Relaxed structures: P4/nmm CaHBr(001) on P21/c LaTaO4(100)

6 cells of CaHBr(001) on 2 of LaTaO4(100), with [100] along [001]; the film is strained by +1.5% and −3.5% in the plane and +1.3% along its normal. The learned potential PET-MAD placed the film on the substrate, for up to three pairs of terminations. DFT then relaxed up to 6 Å on each side of the interface, with the rest of the substrate held and the rest of the film rigid, and the same atoms of each slab alone.

The interface (36 Br, 36 Ca, 36 H, 24 La, 96 O and 24 Ta atoms), relaxed in r2SCAN+rVV10:
252
Lattice="0 7.7989 0 -11.1223 0 0 0 0 57.6" pbc="T T F"
O -11.079 1.826 6.67
O -5.517 1.826 6.67
O -8.385 5.723 6.67
O -2.824 5.723 6.67
O -8.281 1.549 6.986
O -2.72 1.549 6.986
O -5.62 5.449 6.986
O -0.059 5.449 6.986
La -7.017 3.585 7.282
La -1.456 3.585 7.282
La -6.885 7.484 7.29
La -1.324 7.484 7.29
Ta -9.809 1.712 8.097
Ta -4.247 1.712 8.097
Ta -9.654 5.61 8.098
Ta -4.093 5.61 8.098
O -9.312 3.674 8.192
O -3.75 3.674 8.192
O -10.151 7.573 8.188
O -4.59 7.573 8.188
O -6.008 2.254 9.119
O -0.446 2.254 9.119
O -7.895 6.155 9.121
O -2.334 6.155 9.121
O -8.781 1.475 9.83
O -3.22 1.475 9.83
O -10.682 5.376 9.831
O -5.121 5.376 9.831
O -6.486 0.027 10.72
O -0.924 0.027 10.72
Ta -7.049 1.917 10.739
Ta -1.488 1.917 10.739
O -7.417 3.927 10.722
O -1.855 3.927 10.722
Ta -6.853 5.817 10.74
Ta -1.292 5.817 10.74
La -9.851 0.104 12.049
La -4.29 0.104 12.049
O -5.617 2.197 12
O -0.056 2.197 12
La -9.613 4.004 12.049
La -4.052 4.004 12.049
O -8.286 6.096 12
O -2.725 6.096 12
O -8.25 1.884 12.342
O -2.689 1.884 12.342
O -5.653 5.783 12.342
O -0.092 5.783 12.342
O -11.03 0.253 14.093
O -5.469 0.253 14.093
O -8.434 4.153 14.093
O -2.873 4.153 14.093
La -7.07 2.033 14.386
La -1.509 2.033 14.386
O -11.067 3.839 14.435
O -5.506 3.839 14.435
La -6.833 5.932 14.386
La -1.271 5.932 14.386
O -8.397 7.739 14.435
O -2.836 7.739 14.435
Ta -9.821 0.177 15.698
Ta -4.26 0.177 15.698
O -9.263 2.111 15.703
O -3.702 2.111 15.703
Ta -9.643 4.077 15.698
Ta -4.082 4.077 15.698
O -10.201 6.011 15.703
O -4.64 6.011 15.703
O -6.032 0.714 16.548
O -0.471 0.714 16.548
O -7.871 4.613 16.548
O -2.31 4.613 16.548
O -10.651 3.814 17.354
O -5.09 3.814 17.354
O -8.813 7.713 17.354
O -3.252 7.713 17.354
Ta -7.04 0.451 18.204
Ta -1.479 0.451 18.204
O -7.421 2.416 18.198
O -1.86 2.416 18.198
Ta -6.863 4.35 18.204
Ta -1.301 4.35 18.204
O -6.482 6.316 18.198
O -0.921 6.316 18.198
O -5.617 0.688 19.467
O -0.056 0.688 19.467
La -9.613 2.494 19.516
La -4.052 2.494 19.516
O -8.286 4.587 19.467
O -2.725 4.587 19.467
La -9.851 6.394 19.516
La -4.29 6.394 19.516
O -8.25 0.375 19.809
O -2.689 0.375 19.809
O -5.653 4.274 19.809
O -0.092 4.274 19.809
O -8.434 2.643 21.56
O -2.873 2.643 21.56
O -11.03 6.543 21.56
O -5.469 6.543 21.56
La -7.07 0.524 21.852
La -1.509 0.524 21.852
O -11.067 2.33 21.901
O -5.506 2.33 21.901
La -6.833 4.423 21.852
La -1.271 4.423 21.852
O -8.397 6.23 21.901
O -2.836 6.23 21.901
O -9.268 0.604 23.215
O -3.691 0.599 23.193
Ta -9.634 2.604 23.159
Ta -4.068 2.595 23.164
O -10.211 4.502 23.196
O -4.636 4.499 23.218
Ta -9.835 6.499 23.161
Ta -4.269 6.5 23.16
O -6.008 6.946 24.047
O -2.35 3.038 24.107
O -7.898 3.053 24.052
O -0.426 6.945 24.112
O -10.681 2.307 24.787
O -5.106 2.255 24.779
O -8.798 6.169 24.779
O -3.215 6.195 24.78
O -7.367 0.823 25.677
O -6.544 4.723 25.681
O -0.994 4.729 25.743
O -1.783 0.83 25.751
Ta -6.877 2.759 25.783
Ta -1.311 2.775 25.842
Ta -7.025 6.663 25.782
Ta -1.471 6.672 25.841
La -9.662 0.877 26.548
La -4.093 0.897 26.629
La -9.799 4.788 26.596
La -4.249 4.784 26.554
O -8.406 2.931 26.885
O -5.489 6.84 26.87
O -2.84 2.945 26.959
O -11.068 6.833 26.97
O -5.618 2.686 27.206
O -8.274 6.577 27.217
O -2.76 6.575 27.248
O -0.031 2.673 27.259
Br -5.246 0.823 29.747
Br -1.584 0.846 29.693
Br -8.99 0.858 29.725
Br -1.555 4.737 29.71
Br -5.256 4.763 29.706
Br -9.005 4.728 29.755
Ca -10.871 2.79 31.009
Ca -7.118 2.794 31.01
Ca -3.391 2.796 31.046
Ca -10.869 6.695 31.035
Ca -7.125 6.692 31.004
Ca -3.388 6.689 31.027
H -10.841 0.843 32.32
H -7.128 0.843 32.297
H -3.414 0.844 32.336
H -8.981 2.79 32.319
H -5.274 2.799 32.323
H -10.84 4.743 32.33
H -7.123 4.743 32.296
H -3.418 4.742 32.33
H -8.981 6.697 32.316
H -5.274 6.688 32.327
H -1.563 2.792 32.356
H -1.566 6.695 32.355
Ca -8.983 0.846 33.62
Ca -5.272 0.841 33.62
Ca -1.566 0.845 33.639
Ca -8.984 4.741 33.616
Ca -5.273 4.747 33.629
Ca -1.565 4.743 33.636
Br -10.835 2.794 34.953
Br -7.127 2.794 34.953
Br -3.42 2.794 34.953
Br -10.835 6.693 34.953
Br -7.127 6.693 34.953
Br -3.42 6.693 34.953
Br -8.978 0.846 37.653
Br -5.271 0.846 37.653
Br -1.563 0.846 37.653
Br -8.978 4.745 37.653
Br -5.271 4.745 37.653
Br -1.563 4.745 37.653
Ca -10.832 2.795 38.985
Ca -7.124 2.795 38.985
Ca -3.417 2.795 38.985
Ca -10.832 6.695 38.985
Ca -7.124 6.695 38.985
Ca -3.417 6.695 38.985
H -10.836 0.847 40.284
H -7.129 0.847 40.284
H -3.421 0.847 40.284
H -8.977 2.791 40.3
H -5.269 2.791 40.3
H -1.562 2.791 40.3
H -10.836 4.746 40.284
H -7.129 4.746 40.284
H -3.421 4.746 40.284
H -8.977 6.691 40.3
H -5.269 6.691 40.3
H -1.562 6.691 40.3
Ca -8.981 0.844 41.599
Ca -5.274 0.844 41.599
Ca -1.566 0.844 41.599
Ca -8.981 4.743 41.599
Ca -5.274 4.743 41.599
Ca -1.566 4.743 41.599
Br -10.835 2.794 42.932
Br -7.127 2.794 42.932
Br -3.42 2.794 42.932
Br -10.835 6.693 42.932
Br -7.127 6.693 42.932
Br -3.42 6.693 42.932
Br -8.978 0.846 45.632
Br -5.271 0.846 45.632
Br -1.563 0.846 45.632
Br -8.978 4.745 45.632
Br -5.271 4.745 45.632
Br -1.563 4.745 45.632
Ca -10.837 2.797 46.95
Ca -7.13 2.797 46.95
Ca -3.422 2.797 46.95
Ca -10.837 6.696 46.95
Ca -7.13 6.696 46.95
Ca -3.422 6.696 46.95
H -10.835 0.849 48.249
H -7.127 0.849 48.249
H -3.42 0.849 48.249
H -10.835 4.748 48.249
H -7.127 4.748 48.249
H -3.42 4.748 48.249
H -8.983 2.796 48.263
H -5.275 2.796 48.263
H -1.568 2.796 48.263
H -8.983 6.695 48.263
H -5.275 6.695 48.263
H -1.568 6.695 48.263
Ca -8.981 0.849 49.555
Ca -5.273 0.849 49.555
Ca -1.566 0.849 49.555
Ca -8.981 4.748 49.555
Ca -5.273 4.748 49.555
Ca -1.566 4.748 49.555
Br -10.835 2.8 50.925
Br -7.127 2.8 50.925
Br -3.42 2.8 50.925
Br -10.835 6.699 50.925
Br -7.127 6.699 50.925
Br -3.42 6.699 50.925

The strained slab of P4/nmm CaHBr(001) alone (36 Br, 36 Ca and 36 H atoms), relaxed in r2SCAN+rVV10:
108
Lattice="0 7.7989 0 -11.1223 0 0 0 0 34.56" pbc="T T F"
Br -5.278 0.849 6.648
Br -8.984 0.85 6.648
Br -1.57 0.851 6.647
Br -5.277 4.75 6.647
Br -1.57 4.75 6.647
Br -8.985 4.75 6.649
Ca -10.838 2.8 8.015
Ca -7.13 2.801 8.015
Ca -3.423 2.8 8.014
Ca -10.838 6.698 8.013
Ca -7.13 6.701 8.015
Ca -3.423 6.699 8.014
H -10.836 0.849 9.308
H -7.13 0.849 9.31
H -3.423 0.849 9.308
H -8.983 2.8 9.322
H -5.277 2.8 9.322
H -1.57 2.799 9.322
H -10.836 4.747 9.309
H -7.13 4.748 9.309
H -3.422 4.748 9.308
H -8.984 6.698 9.321
H -5.277 6.699 9.323
H -1.569 6.699 9.321
Ca -8.983 0.849 10.621
Ca -5.276 0.849 10.621
Ca -1.569 0.85 10.618
Ca -8.983 4.749 10.62
Ca -5.276 4.749 10.619
Ca -1.568 4.749 10.621
Br -10.836 2.796 11.941
Br -7.128 2.796 11.941
Br -3.421 2.796 11.941
Br -10.836 6.696 11.941
Br -7.128 6.696 11.941
Br -3.421 6.696 11.941
Br -8.979 0.848 14.641
Br -5.272 0.848 14.641
Br -1.564 0.848 14.641
Br -8.979 4.748 14.641
Br -5.272 4.748 14.641
Br -1.564 4.748 14.641
Ca -10.833 2.798 15.974
Ca -7.126 2.798 15.974
Ca -3.418 2.798 15.974
Ca -10.833 6.697 15.974
Ca -7.126 6.697 15.974
Ca -3.418 6.697 15.974
H -10.837 0.85 17.272
H -7.13 0.85 17.272
H -3.422 0.85 17.272
H -8.978 2.794 17.289
H -5.271 2.794 17.289
H -1.563 2.794 17.289
H -10.837 4.749 17.272
H -7.13 4.749 17.272
H -3.422 4.749 17.272
H -8.978 6.693 17.289
H -5.271 6.693 17.289
H -1.563 6.693 17.289
Ca -8.982 0.846 18.587
Ca -5.275 0.846 18.587
Ca -1.567 0.846 18.587
Ca -8.982 4.746 18.587
Ca -5.275 4.746 18.587
Ca -1.567 4.746 18.587
Br -10.836 2.796 19.92
Br -7.128 2.796 19.92
Br -3.421 2.796 19.92
Br -10.836 6.696 19.92
Br -7.128 6.696 19.92
Br -3.421 6.696 19.92
Br -8.979 0.848 22.62
Br -5.272 0.848 22.62
Br -1.564 0.848 22.62
Br -8.979 4.748 22.62
Br -5.272 4.748 22.62
Br -1.564 4.748 22.62
Ca -10.838 2.8 23.938
Ca -7.131 2.8 23.938
Ca -3.424 2.8 23.938
Ca -10.838 6.699 23.938
Ca -7.131 6.699 23.938
Ca -3.424 6.699 23.938
H -10.836 0.852 25.238
H -7.129 0.852 25.238
H -3.421 0.852 25.238
H -10.836 4.751 25.238
H -7.129 4.751 25.238
H -3.421 4.751 25.238
H -8.984 2.798 25.251
H -5.277 2.798 25.251
H -1.569 2.798 25.251
H -8.984 6.698 25.251
H -5.277 6.698 25.251
H -1.569 6.698 25.251
Ca -8.982 0.851 26.543
Ca -5.274 0.851 26.543
Ca -1.567 0.851 26.543
Ca -8.982 4.751 26.543
Ca -5.274 4.751 26.543
Ca -1.567 4.751 26.543
Br -10.836 2.802 27.913
Br -7.128 2.802 27.913
Br -3.421 2.802 27.913
Br -10.836 6.702 27.913
Br -7.128 6.702 27.913
Br -3.421 6.702 27.913
